Relaxed structures from a DFT study of Cu on Ga's site at the Ga core of the 30° Shockley partial in GaAs (F-43m)

They can include metastable forms and reference structures, such as a clean host or a free molecule. Learned potentials proposed many of the starting structures, and made any amorphous part.

The defect in the dipole's cell (As288CuGa287, charge +1, net moment 1 μB), relaxed in r2SCAN:
576
Lattice="21.4436 -19.6645 0.9696 20.3312 19.6645 -0.8532 0 0 16.0337" pbc="T T T"
As 12.493 9.409 -0.355
Ga 28.723 10.213 -0.289
As 17.195 6.134 -0.181
Ga 26.452 6.94 -0.192
As 19.487 9.396 -0.165
As 26.423 9.389 -0.206
Ga 14.825 10.225 -0.24
Ga 21.803 10.208 -0.157
As 14.848 12.691 -0.223
Ga 24.114 13.477 -0.154
As 21.908 2.85 -0.059
Ga 17.261 3.682 -0.111
Ga 24.21 3.668 -0.079
As 24.149 6.12 -0.143
Ga 19.514 6.942 -0.146
As 21.804 12.662 -0.128
Ga 17.183 13.494 -0.144
As 24.137 15.931 -0.083
As 17.247 15.95 -0.068
Ga 19.579 16.781 -0.035
As 12.971 -0.458 0.145
As 19.725 -0.417 0.074
Ga 15.216 0.413 0.06
Ga 22.027 0.398 0.059
Ga 12.988 -2.92 0.289
Ga 26.841 -2.87 0.262
As 29.29 -6.941 0.413
As 31.634 -3.588 0.42
Ga 10.729 -6.309 0.468
Ga 31.616 -6.072 0.508
As 10.758 -3.9 0.475
As 8.393 -7.016 0.592
Ga 6.1 -2.904 0.715
Ga 33.991 -2.795 0.841
As 6.141 -0.429 0.853
Ga 3.904 0.442 0.955
As 41.209 -0.419 1.076
Ga 38.916 0.417 1.124
As 34.144 -0.347 1.22
As 4.223 2.884 1.197
Ga 6.584 3.685 1.265
As 6.638 6.143 1.37
Ga 34.485 3.748 1.489
As 34.527 6.189 1.529
Ga 8.982 6.927 1.561
Ga 11.326 10.252 1.623
As 11.428 2.808 1.685
As 32.183 3.001 1.679
As 13.689 6.131 1.725
Ga 29.9 6.996 1.682
As 29.89 9.434 1.696
As 9.583 -0.625 1.763
Ga 13.743 3.674 1.802
As 27.615 6.138 1.805
Ga 16.015 6.948 1.806
As 15.998 9.406 1.778
As 22.959 9.389 1.844
Ga 18.324 10.215 1.835
Ga 25.268 10.202 1.808
As 25.261 12.653 1.833
As 18.432 2.857 1.919
As 25.373 2.856 1.933
Ga 20.744 3.671 1.933
Ga 27.667 3.684 1.875
As 20.678 6.124 1.868
Ga 22.99 6.936 1.861
As 18.338 12.672 1.862
Ga 20.659 13.488 1.885
Ga 23.026 16.775 1.949
As 30.02 -0.409 2.007
As 20.709 15.944 1.961
As 16.281 -0.415 2.12
As 23.194 -0.424 2.079
Ga 11.766 0.394 2.077
Ga 18.58 0.409 2.081
Ga 25.481 0.404 2.062
As 18.731 -16.787 2.191
Ga 21.044 -15.956 2.164
As 21.108 -13.502 2.246
As 21.037 -3.688 2.2
Ga 16.41 -2.868 2.222
Ga 23.347 -2.874 2.208
Ga 16.499 -12.667 2.305
Ga 23.428 -12.685 2.259
As 16.502 -10.219 2.332
As 23.449 -10.229 2.291
Ga 18.811 -9.405 2.29
Ga 25.773 -9.417 2.338
As 18.787 -6.954 2.276
As 25.763 -6.961 2.315
Ga 21.098 -6.14 2.263
As 14.117 -3.705 2.308
As 28.044 -3.684 2.303
Ga 30.361 -2.823 2.345
Ga 14.156 -6.158 2.352
Ga 28.087 -6.14 2.389
Ga 9.556 -3.013 2.406
Ga 32.158 0.655 2.358
As 30.449 -10.26 2.49
Ga 11.875 -9.44 2.466
As 11.861 -6.999 2.494
As 32.791 -6.935 2.543
Ga 7.234 -6.206 2.612
Ga 35.132 -6.147 2.744
As 7.251 -3.761 2.665
Ga 7.493 0.412 2.743
As 35.189 -3.687 2.817
Ga 37.546 -2.886 2.916
As 2.834 -0.425 2.962
Ga 0.552 0.423 3.011
As 37.786 -0.432 3.115
Ga 35.505 0.376 3.18
As 7.797 2.825 3.258
As 35.621 2.86 3.439
Ga 10.17 3.584 3.611
As 10.163 6.07 3.598
Ga 33.38 6.994 3.553
Ga 31.081 3.85 3.695
As 31.052 6.263 3.684
Ga 12.492 6.929 3.704
As 12.493 9.404 3.653
Ga 28.733 10.223 3.721
As 17.187 6.129 3.829
Ga 26.458 6.951 3.814
As 19.487 9.396 3.843
As 26.429 9.4 3.803
Ga 14.826 10.217 3.771
As 14.848 12.68 3.789
As 14.926 2.855 3.851
As 28.841 2.864 3.863
Ga 17.251 3.674 3.902
Ga 24.216 3.674 3.929
As 24.155 6.126 3.867
Ga 19.509 6.941 3.863
Ga 21.805 10.211 3.851
As 21.814 12.668 3.879
Ga 17.18 13.487 3.87
Ga 24.128 13.487 3.854
As 17.238 15.943 3.95
As 24.179 15.946 3.923
Ga 28.914 0.386 4.035
As 21.915 2.854 3.951
Ga 19.567 16.775 3.979
As 19.764 -0.417 4.083
As 26.63 -0.422 4.092
Ga 15.058 0.41 4.093
Ga 22.055 0.404 4.075
As 22.188 -16.782 4.159
Ga 17.583 -15.958 4.212
Ga 24.517 -15.952 4.177
As 17.577 -3.689 4.224
As 24.528 -3.693 4.234
Ga 19.878 -2.868 4.196
As 12.733 -0.436 4.2
As 17.643 -13.501 4.289
As 24.586 -13.498 4.266
Ga 19.954 -12.68 4.258
Ga 26.918 -12.686 4.333
As 19.966 -10.225 4.291
Ga 15.351 -9.409 4.348
Ga 22.283 -9.41 4.291
As 15.328 -6.962 4.341
As 22.265 -6.956 4.276
Ga 17.631 -6.14 4.282
Ga 24.585 -6.146 4.304
Ga 12.941 -2.885 4.301
Ga 26.843 -2.868 4.271
As 13.051 -10.238 4.435
As 26.951 -10.225 4.355
As 29.297 -6.936 4.417
As 31.657 -3.584 4.413
Ga 29.284 -9.41 4.466
Ga 10.67 -6.142 4.486
Ga 31.626 -6.07 4.509
As 10.637 -3.664 4.499
As 8.384 -6.995 4.603
Ga 6.17 -2.907 4.719
Ga 34.042 -2.85 4.827
As 6.415 -0.442 4.814
Ga 4.089 0.416 4.929
Ga 32.26 0.65 4.853
As 41.168 -0.425 5.105
As 34.392 -0.431 5.215
Ga 38.89 0.421 5.158
As 4.25 2.872 5.196
Ga 6.598 3.675 5.259
As 6.647 6.137 5.367
Ga 34.519 3.764 5.46
As 34.541 6.2 5.533
As 32.24 2.976 5.637
Ga 8.987 6.928 5.562
Ga 11.327 10.252 5.629
As 11.385 2.784 5.717
As 13.676 6.115 5.739
Ga 29.899 7.008 5.71
As 29.891 9.442 5.717
Ga 13.722 3.65 5.821
Ga 27.67 3.686 5.845
As 27.617 6.14 5.812
Ga 16.007 6.938 5.817
As 15.995 9.397 5.789
Ga 18.322 10.209 5.844
Ga 25.266 10.199 5.817
As 25.255 12.647 5.848
As 18.436 2.859 5.925
As 25.379 2.856 5.941
Ga 20.745 3.674 5.939
As 20.678 6.126 5.875
Ga 22.989 6.938 5.867
As 22.957 9.389 5.853
As 18.34 12.667 5.871
Ga 20.661 13.487 5.891
Ga 23.033 16.781 5.945
As 30.264 -0.345 6.001
As 20.716 15.944 5.964
As 16.3 -0.42 6.069
As 23.209 -0.42 6.104
Ga 18.59 0.41 6.056
Ga 25.503 0.405 6.085
As 18.727 -16.783 6.198
Ga 21.042 -15.951 6.173
As 21.043 -3.684 6.215
Ga 16.41 -2.872 6.215
Ga 23.355 -2.871 6.22
As 21.107 -13.497 6.254
Ga 16.512 -12.659 6.309
Ga 23.426 -12.674 6.269
As 16.507 -10.212 6.344
As 23.452 -10.219 6.299
Ga 18.816 -9.4 6.301
Ga 25.779 -9.407 6.347
As 18.79 -6.949 6.29
As 25.776 -6.947 6.322
Ga 14.161 -6.16 6.346
Ga 21.102 -6.136 6.275
As 14.119 -3.709 6.287
As 28.076 -3.661 6.303
Ga 30.398 -2.786 6.331
Ga 11.626 0.383 6.274
Ga 11.877 -9.442 6.438
As 11.865 -7.003 6.435
Ga 28.105 -6.125 6.393
As 30.45 -10.26 6.495
As 32.79 -6.936 6.55
Ga 7.228 -6.219 6.635
Ga 9.523 -3.011 6.624
As 7.225 -3.778 6.714
Ga 35.134 -6.163 6.76
As 35.191 -3.704 6.837
Ga 37.542 -2.886 6.935
As 2.871 -0.417 6.907
Ga 7.351 0.432 6.944
Ga 0.583 0.424 6.978
As 37.761 -0.426 7.162
Ga 35.497 0.454 7.214
As 9.516 -0.618 7.254
As 7.759 2.852 7.287
As 35.627 2.905 7.443
Ga 10.148 3.603 7.633
As 10.154 6.082 7.609
Ga 33.381 7.004 7.554
Ga 31.083 3.754 7.653
As 31.077 6.195 7.682
Ga 12.487 6.934 7.713
As 12.492 9.409 7.663
Ga 28.724 10.213 7.738
As 17.193 6.136 7.838
Ga 26.453 6.94 7.82
As 26.424 9.389 7.812
Ga 14.827 10.215 7.783
As 14.852 12.678 7.804
As 14.947 2.853 7.858
As 28.825 2.89 7.865
Ga 17.258 3.684 7.906
Ga 24.212 3.672 7.933
As 24.149 6.123 7.875
Ga 19.512 6.944 7.871
As 19.486 9.397 7.853
Ga 21.802 10.209 7.861
As 21.803 12.663 7.89
Ga 17.186 13.487 7.878
Ga 24.113 13.478 7.865
As 24.136 15.931 7.936
Ga 29.031 0.449 7.979
As 21.911 2.852 7.957
As 17.251 15.945 7.958
Ga 19.584 16.778 7.987
As 19.728 -0.414 8.094
As 26.732 -0.41 8.082
Ga 15.212 0.414 8.077
Ga 22.031 0.401 8.083
As 22.196 -16.781 8.161
Ga 24.526 -15.954 8.176
Ga 17.605 -15.948 8.225
As 17.562 -3.683 8.233
As 24.55 -3.68 8.241
Ga 19.867 -2.865 8.203
As 12.968 -0.458 8.162
As 17.648 -13.494 8.299
As 24.59 -13.499 8.266
Ga 19.96 -12.675 8.269
Ga 26.924 -12.695 8.335
As 19.974 -10.22 8.299
Ga 22.29 -9.404 8.301
As 22.276 -6.949 8.284
Ga 17.621 -6.136 8.292
Ga 24.597 -6.136 8.311
Ga 12.987 -2.919 8.306
Ga 26.874 -2.863 8.274
As 13.031 -10.215 8.442
As 26.952 -10.23 8.361
Ga 15.342 -9.406 8.356
As 15.314 -6.956 8.351
As 29.293 -6.939 8.426
As 31.637 -3.596 8.421
Ga 29.284 -9.414 8.473
Ga 10.729 -6.309 8.486
Ga 31.622 -6.083 8.52
As 10.757 -3.899 8.493
As 8.394 -7.017 8.615
Ga 6.1 -2.903 8.734
Ga 34.004 -2.885 8.83
As 6.14 -0.429 8.873
Ga 3.903 0.443 8.977
As 41.23 -0.423 9.105
As 34.299 -0.427 9.178
Ga 38.946 0.421 9.158
As 4.222 2.885 9.215
Ga 6.583 3.686 9.283
As 6.637 6.144 9.387
Ga 34.551 3.769 9.487
As 34.538 6.203 9.539
Ga 8.982 6.928 9.578
Ga 11.325 10.253 9.642
Ga 32.233 0.658 9.672
As 11.427 2.808 9.703
As 32.23 3.042 9.693
As 13.688 6.132 9.743
Ga 29.913 6.973 9.708
As 29.896 9.417 9.721
As 9.582 -0.624 9.781
Ga 13.742 3.675 9.82
As 27.618 6.139 9.819
Ga 16.015 6.948 9.827
As 15.998 9.406 9.802
Ga 25.267 10.202 9.825
As 18.431 2.858 9.935
As 25.377 2.854 9.942
Ga 20.742 3.673 9.948
Ga 27.663 3.69 9.874
As 20.677 6.125 9.884
Ga 22.988 6.938 9.877
As 22.958 9.39 9.861
Ga 18.324 10.215 9.855
As 18.338 12.671 9.885
As 25.261 12.652 9.85
Ga 20.658 13.488 9.905
As 20.709 15.944 9.984
Ga 23.026 16.775 9.969
As 16.277 -0.416 10.136
As 23.23 -0.418 10.086
As 30.134 -0.399 10.096
Ga 11.764 0.395 10.095
Ga 18.574 0.409 10.095
Ga 25.533 0.404 10.064
As 18.739 -16.782 10.21
Ga 21.053 -15.952 10.182
As 21.047 -3.683 10.215
Ga 16.409 -2.869 10.238
Ga 23.359 -2.869 10.222
As 21.112 -13.497 10.263
Ga 16.514 -12.66 10.319
Ga 23.433 -12.68 10.276
As 16.507 -10.213 10.347
As 23.454 -10.223 10.308
Ga 18.817 -9.4 10.306
As 18.792 -6.949 10.292
As 25.775 -6.95 10.331
Ga 21.104 -6.135 10.279
As 14.116 -3.707 10.325
As 28.073 -3.667 10.322
Ga 25.779 -9.41 10.354
Ga 14.156 -6.161 10.369
Ga 28.102 -6.13 10.406
Ga 9.556 -3.013 10.424
Ga 30.413 -2.852 10.385
As 30.448 -10.259 10.507
Ga 11.876 -9.445 10.482
As 11.862 -7.003 10.511
As 32.785 -6.931 10.567
Ga 7.233 -6.205 10.631
As 7.251 -3.76 10.684
Ga 35.128 -6.155 10.768
As 35.18 -3.691 10.846
Ga 7.494 0.413 10.761
Ga 37.536 -2.886 10.934
As 2.834 -0.425 10.986
Ga 0.552 0.423 11.042
As 37.764 -0.426 11.127
Ga 35.502 0.44 11.228
As 7.797 2.826 11.275
As 35.628 2.901 11.47
Ga 10.17 3.585 11.628
As 10.164 6.072 11.615
Ga 33.383 6.976 11.574
As 31.069 6.196 11.704
Ga 12.492 6.931 11.721
As 12.492 9.408 11.672
Ga 28.735 10.218 11.737
Ga 31.063 3.759 11.766
As 17.188 6.127 11.847
Ga 26.457 6.949 11.829
As 26.43 9.398 11.818
Ga 14.823 10.224 11.793
As 14.843 12.691 11.817
As 14.926 2.854 11.867
As 28.804 2.878 11.883
Ga 17.251 3.672 11.918
Ga 24.214 3.673 11.941
As 24.155 6.125 11.88
Ga 19.509 6.94 11.881
As 19.488 9.395 11.861
Ga 21.805 10.211 11.869
As 21.815 12.667 11.897
Ga 17.176 13.494 11.888
Ga 24.129 13.487 11.872
As 24.181 15.945 11.941
As 21.915 2.853 11.961
As 17.227 15.952 11.972
Ga 19.559 16.777 11.998
As 19.765 -0.419 12.089
As 26.675 -0.419 12.097
Ga 15.056 0.409 12.11
Ga 22.058 0.402 12.073
Ga 28.961 0.436 12.117
As 22.188 -16.781 12.181
Ga 24.518 -15.952 12.196
Ga 17.602 -15.948 12.235
As 17.576 -3.692 12.238
As 24.537 -3.687 12.248
Ga 19.878 -2.87 12.209
As 12.732 -0.438 12.217
As 17.647 -13.494 12.309
As 24.586 -13.497 12.284
Ga 19.959 -12.676 12.277
As 19.969 -10.221 12.308
Ga 22.287 -9.407 12.308
As 22.269 -6.952 12.292
Ga 17.63 -6.144 12.298
Ga 24.59 -6.142 12.32
Ga 12.94 -2.887 12.318
Ga 26.857 -2.867 12.292
Ga 26.918 -12.686 12.351
As 26.95 -10.224 12.373
Ga 15.349 -9.418 12.365
As 15.326 -6.969 12.357
As 29.293 -6.934 12.439
As 13.047 -10.251 12.451
Ga 29.283 -9.41 12.485
Ga 10.671 -6.146 12.502
Ga 31.62 -6.071 12.54
As 10.637 -3.666 12.516
As 31.649 -3.582 12.465
As 8.384 -6.998 12.62
Ga 6.17 -2.905 12.736
Ga 34.018 -2.799 12.835
As 6.417 -0.441 12.832
Ga 4.091 0.416 12.949
As 41.141 -0.422 13.126
As 34.254 -0.342 13.147
Ga 38.851 0.42 13.192
As 4.251 2.873 13.214
Ga 6.599 3.676 13.276
As 6.648 6.138 13.384
Ga 34.485 3.747 13.51
Cu 32.206 0.559 13.63
As 34.528 6.191 13.562
Ga 8.987 6.929 13.579
Ga 11.327 10.255 13.649
As 11.387 2.785 13.734
As 32.224 2.9 13.694
Ga 29.906 6.984 13.725
As 29.892 9.425 13.725
Ga 13.724 3.65 13.837
As 13.677 6.114 13.756
As 27.613 6.142 13.828
Ga 16.008 6.938 13.834
As 15.995 9.399 13.806
Ga 25.266 10.197 13.833
As 18.437 2.857 13.94
Ga 27.651 3.691 13.892
As 20.679 6.123 13.891
Ga 22.99 6.935 13.884
As 22.958 9.387 13.869
Ga 18.323 10.211 13.86
As 25.256 12.646 13.864
As 18.339 12.669 13.886
Ga 20.66 13.488 13.907
As 25.365 2.852 13.954
Ga 20.747 3.671 13.954
As 20.714 15.945 13.979
Ga 23.031 16.781 13.96
As 16.302 -0.422 14.083
As 23.194 -0.425 14.101
As 30.157 -0.332 14.119
Ga 18.593 0.407 14.067
Ga 25.485 0.399 14.078
As 18.721 -16.784 14.225
Ga 21.039 -15.953 14.195
As 21.038 -3.688 14.229
Ga 16.41 -2.875 14.23
Ga 23.349 -2.875 14.232
As 21.104 -13.498 14.273
Ga 16.506 -12.671 14.333
Ga 23.424 -12.677 14.287
As 23.45 -10.221 14.316
Ga 18.812 -9.406 14.318
As 18.785 -6.954 14.306
As 25.769 -6.951 14.341
Ga 21.098 -6.141 14.291
As 14.119 -3.712 14.303
As 28.061 -3.666 14.331
Ga 11.628 0.383 14.291
As 16.501 -10.221 14.363
Ga 25.776 -9.411 14.365
Ga 14.161 -6.165 14.362
Ga 28.097 -6.131 14.417
Ga 30.38 -2.783 14.391
As 30.45 -10.258 14.513
Ga 11.875 -9.45 14.455
As 11.864 -7.009 14.451
As 32.786 -6.931 14.575
Ga 7.227 -6.218 14.649
Ga 9.524 -3.012 14.64
As 7.226 -3.778 14.729
Ga 35.119 -6.124 14.776
As 35.16 -3.651 14.863
As 2.865 -0.416 14.921
Ga 37.519 -2.867 14.953
Ga 0.575 0.422 14.991
Ga 7.354 0.433 14.961
As 37.67 -0.408 15.179
Ga 35.358 0.445 15.24
As 9.518 -0.618 15.27
As 7.761 2.852 15.303
As 35.603 2.897 15.483
As 10.155 6.083 15.626
Ga 33.366 6.995 15.585
Ga 10.15 3.603 15.65
Ga 31.073 3.725 15.694
As 31.063 6.181 15.703
Ga 12.489 6.934 15.73
As 14.949 2.852 15.874
As 28.8 2.878 15.891
Ga 28.889 0.422 16.027
As 26.621 -0.425 16.106
As 22.195 -16.783 16.179
Ga 17.58 -15.956 16.249
Ga 24.525 -15.955 16.193
As 17.56 -3.686 16.249
Ga 19.865 -2.868 16.219
As 17.64 -13.501 16.322
As 24.589 -13.501 16.283
Ga 19.952 -12.681 16.287
As 19.967 -10.227 16.317
Ga 22.283 -9.411 16.318
As 22.265 -6.958 16.301
Ga 17.619 -6.14 16.309
Ga 24.584 -6.147 16.329
As 24.526 -3.694 16.258
Ga 26.923 -12.697 16.352
As 26.95 -10.233 16.379
Ga 15.337 -9.412 16.376
As 15.311 -6.961 16.369
As 13.026 -10.221 16.462
Ga 29.282 -9.415 16.491
